Relaxed structures: RbScTe2

In RbScTe2, one Te atom in 14 was replaced by Sb or Bi. All runs used one cell of 28 atoms, in which the atoms and the lattice relaxed.

RbScTe2 (R-3m), relaxed in optPBE-vdW (VASP):
{"group": "R-3m", "cell": {"a": 4.35, "c": 25.43}, "sites": [["Rb", "3a", 0, 0, 0], ["Sc", "3b", 0, 0, 0.5], ["Te", "6c", 0, 0, 0.2303]]}

RbScTe2 (R-3m), relaxed in r2SCAN+D3(BJ)-ATM (our DFT code):
{"group": "R-3m", "cell": {"a": 4.304, "c": 25.198}, "sites": [["Rb", "3a", 0, 0, 0], ["Sc", "3b", 0, 0, 0.5], ["Te", "6c", 0, 0, 0.2304]]}

Sb substituting for Te in RbScTe2 (R-3m), 1 in 14, relaxed in r2SCAN (our DFT code) (doubtful: the k-mesh, or the interpolation on it, may be too coarse):
{"group": "R3", "cell": {"a": 11.38, "c": 25.594}, "sites": [["Rb", "3a", 0, 0, 0.9999], ["Rb", "9b", 0.0471, 0.2373, 0.6666], ["Rb", "9b", 0.1407, 0.7126, 0.0004], ["Sb", "3a", 0, 0, 0.7692], ["Sc", "3a", 0, 0, 0.5001], ["Sc", "9b", 0.049, 0.2387, 0.1669], ["Sc", "9b", 0.1472, 0.7132, 0.4994], ["Te", "3a", 0, 0, 0.2303], ["Te", "9b", 0.047, 0.2382, 0.4367], ["Te", "9b", 0.048, 0.2398, 0.8972], ["Te", "9b", 0.1419, 0.7131, 0.2295], ["Te", "9b", 0.1444, 0.7158, 0.7702]]}

Sb substituting for Te in RbScTe2 (R-3m), 1 in 14, relaxed in PBEsol (our DFT code) (doubtful: the k-mesh, or the interpolation on it, may be too coarse):
{"group": "R3", "cell": {"a": 11.172, "c": 25.36}, "sites": [["Rb", "3a", 0, 0, 0.0002], ["Rb", "9b", 0.0461, 0.8074, 0.6662], ["Rb", "9b", 0.1429, 0.4295, 0.0001], ["Sb", "3a", 0, 0, 0.2314], ["Sc", "3a", 0, 0, 0.4999], ["Sc", "9b", 0.0465, 0.8138, 0.1673], ["Sc", "9b", 0.144, 0.4279, 0.4998], ["Te", "3a", 0, 0, 0.7692], ["Te", "9b", 0.0457, 0.8078, 0.4368], ["Te", "9b", 0.0494, 0.8112, 0.8969], ["Te", "9b", 0.1414, 0.4266, 0.7691], ["Te", "9b", 0.1421, 0.4284, 0.2303]]}

Sb substituting for Te in RbScTe2 (R-3m), 1 in 14, relaxed in optPBE-vdW (VASP) (doubtful: the k-mesh, or the interpolation on it, may be too coarse):
{"group": "R3", "cell": {"a": 11.424, "c": 25.692}, "sites": [["Rb", "3a", 0, 0, 0.0001], ["Rb", "9b", 0.0461, 0.8075, 0.6662], ["Rb", "9b", 0.1431, 0.4294, 0.0001], ["Sb", "3a", 0, 0, 0.2311], ["Sc", "3a", 0, 0, 0.4998], ["Sc", "9b", 0.0465, 0.8139, 0.1673], ["Sc", "9b", 0.1437, 0.4279, 0.4998], ["Te", "3a", 0, 0, 0.7693], ["Te", "9b", 0.0464, 0.8085, 0.4368], ["Te", "9b", 0.0492, 0.8111, 0.8968], ["Te", "9b", 0.1416, 0.4269, 0.7692], ["Te", "9b", 0.1422, 0.4284, 0.2303]]}

Sb substituting for Te in RbScTe2 (R-3m), 1 in 14, relaxed in r2SCAN+D3(BJ)-ATM (our DFT code) (doubtful: the k-mesh, or the interpolation on it, may be too coarse):
{"group": "R3", "cell": {"a": 11.302, "c": 25.465}, "sites": [["Rb", "3a", 0, 0, 0.9999], ["Rb", "9b", 0.047, 0.2373, 0.6666], ["Rb", "9b", 0.1406, 0.7126, 0.0004], ["Sb", "3a", 0, 0, 0.7688], ["Sc", "3a", 0, 0, 0.5001], ["Sc", "9b", 0.0489, 0.2386, 0.1669], ["Sc", "9b", 0.1471, 0.7132, 0.4994], ["Te", "3a", 0, 0, 0.2308], ["Te", "9b", 0.047, 0.2382, 0.4363], ["Te", "9b", 0.048, 0.2398, 0.8976], ["Te", "9b", 0.1418, 0.713, 0.2299], ["Te", "9b", 0.1444, 0.7158, 0.7697]]}

Sb substituting for Te in RbScTe2 (R-3m), 1 in 14, relaxed in HSE06 (our DFT code):
{"group": "R3", "cell": {"a": 11.356, "c": 25.6}, "sites": [["Rb", "3a", 0, 0, 0.9999], ["Rb", "9b", 0.0469, 0.2371, 0.6665], ["Rb", "9b", 0.1408, 0.7127, 0.0005], ["Sb", "3a", 0, 0, 0.7689], ["Sc", "3a", 0, 0, 0.5001], ["Sc", "9b", 0.0489, 0.2385, 0.1668], ["Sc", "9b", 0.1468, 0.7133, 0.4996], ["Te", "3a", 0, 0, 0.23], ["Te", "9b", 0.0472, 0.2384, 0.437], ["Te", "9b", 0.048, 0.2398, 0.897], ["Te", "9b", 0.1418, 0.7131, 0.2292], ["Te", "9b", 0.1443, 0.716, 0.7704]]}

Bi substituting for Te in RbScTe2 (R-3m), 1 in 14, relaxed in r2SCAN (our DFT code) (doubtful: the k-mesh, or the interpolation on it, may be too coarse):
{"group": "R3", "cell": {"a": 11.397, "c": 25.627}, "sites": [["Bi", "3a", 0, 0, 0.7672], ["Rb", "3a", 0, 0, 0], ["Rb", "9b", 0.0482, 0.2407, 0.6657], ["Rb", "9b", 0.1404, 0.7121, 0.0006], ["Sc", "3a", 0, 0, 0.5001], ["Sc", "9b", 0.0487, 0.2382, 0.1669], ["Sc", "9b", 0.1449, 0.7141, 0.5003], ["Te", "3a", 0, 0, 0.2304], ["Te", "9b", 0.047, 0.2384, 0.4369], ["Te", "9b", 0.0487, 0.2396, 0.897], ["Te", "9b", 0.1431, 0.7142, 0.2297], ["Te", "9b", 0.1443, 0.7158, 0.7703]]}

Bi substituting for Te in RbScTe2 (R-3m), 1 in 14, relaxed in PBEsol (our DFT code) (doubtful: the k-mesh, or the interpolation on it, may be too coarse):
{"group": "R3", "cell": {"a": 11.186, "c": 25.4}, "sites": [["Bi", "3a", 0, 0, 0.2333], ["Rb", "3a", 0, 0, 0], ["Rb", "9b", 0.0453, 0.8069, 0.6659], ["Rb", "9b", 0.1405, 0.426, 0.0011], ["Sc", "3a", 0, 0, 0.5], ["Sc", "9b", 0.0475, 0.8116, 0.1664], ["Sc", "9b", 0.1442, 0.4285, 0.4997], ["Te", "3a", 0, 0, 0.7691], ["Te", "9b", 0.0469, 0.8093, 0.4366], ["Te", "9b", 0.0495, 0.8111, 0.8967], ["Te", "9b", 0.1418, 0.4281, 0.2302], ["Te", "9b", 0.1422, 0.4267, 0.7693]]}

Bi substituting for Te in RbScTe2 (R-3m), 1 in 14, relaxed in optPBE-vdW (VASP) (doubtful: the k-mesh, or the interpolation on it, may be too coarse):
{"group": "R3", "cell": {"a": 11.44, "c": 25.728}, "sites": [["Bi", "3a", 0, 0, 0.7671], ["Rb", "3a", 0, 0, 0], ["Rb", "9b", 0.0482, 0.2407, 0.6657], ["Rb", "9b", 0.1405, 0.7122, 0.0006], ["Sc", "3a", 0, 0, 0.5001], ["Sc", "9b", 0.0487, 0.2383, 0.1669], ["Sc", "9b", 0.1449, 0.7142, 0.5003], ["Te", "3a", 0, 0, 0.2308], ["Te", "9b", 0.047, 0.2384, 0.4366], ["Te", "9b", 0.0488, 0.2396, 0.8973], ["Te", "9b", 0.1431, 0.7142, 0.23], ["Te", "9b", 0.1443, 0.7158, 0.77]]}

Bi substituting for Te in RbScTe2 (R-3m), 1 in 14, relaxed in r2SCAN+D3(BJ)-ATM (our DFT code) (doubtful: the k-mesh, or the interpolation on it, may be too coarse):
{"group": "R3", "cell": {"a": 11.318, "c": 25.496}, "sites": [["Bi", "3a", 0, 0, 0.2332], ["Rb", "3a", 0, 0, 0], ["Rb", "9b", 0.0453, 0.807, 0.666], ["Rb", "9b", 0.1406, 0.4258, 0.001], ["Sc", "3a", 0, 0, 0.4999], ["Sc", "9b", 0.0475, 0.8117, 0.1664], ["Sc", "9b", 0.1438, 0.4285, 0.4997], ["Te", "3a", 0, 0, 0.7691], ["Te", "9b", 0.0473, 0.8096, 0.4366], ["Te", "9b", 0.0492, 0.8109, 0.8968], ["Te", "9b", 0.1419, 0.4282, 0.2302], ["Te", "9b", 0.1424, 0.427, 0.7692]]}

Bi substituting for Te in RbScTe2 (R-3m), 1 in 14, relaxed in HSE06 (our DFT code):
{"group": "R3", "cell": {"a": 11.374, "c": 25.634}, "sites": [["Bi", "3a", 0, 0, 0.7669], ["Rb", "3a", 0, 0, 0.0002], ["Rb", "9b", 0.0481, 0.2406, 0.6655], ["Rb", "9b", 0.1405, 0.7121, 0.0007], ["Sc", "3a", 0, 0, 0.5], ["Sc", "9b", 0.0484, 0.238, 0.1669], ["Sc", "9b", 0.1444, 0.7142, 0.5006], ["Te", "3a", 0, 0, 0.2301], ["Te", "9b", 0.0473, 0.2387, 0.4372], ["Te", "9b", 0.0487, 0.2396, 0.8968], ["Te", "9b", 0.1431, 0.7143, 0.2294], ["Te", "9b", 0.1441, 0.7159, 0.7706]]}
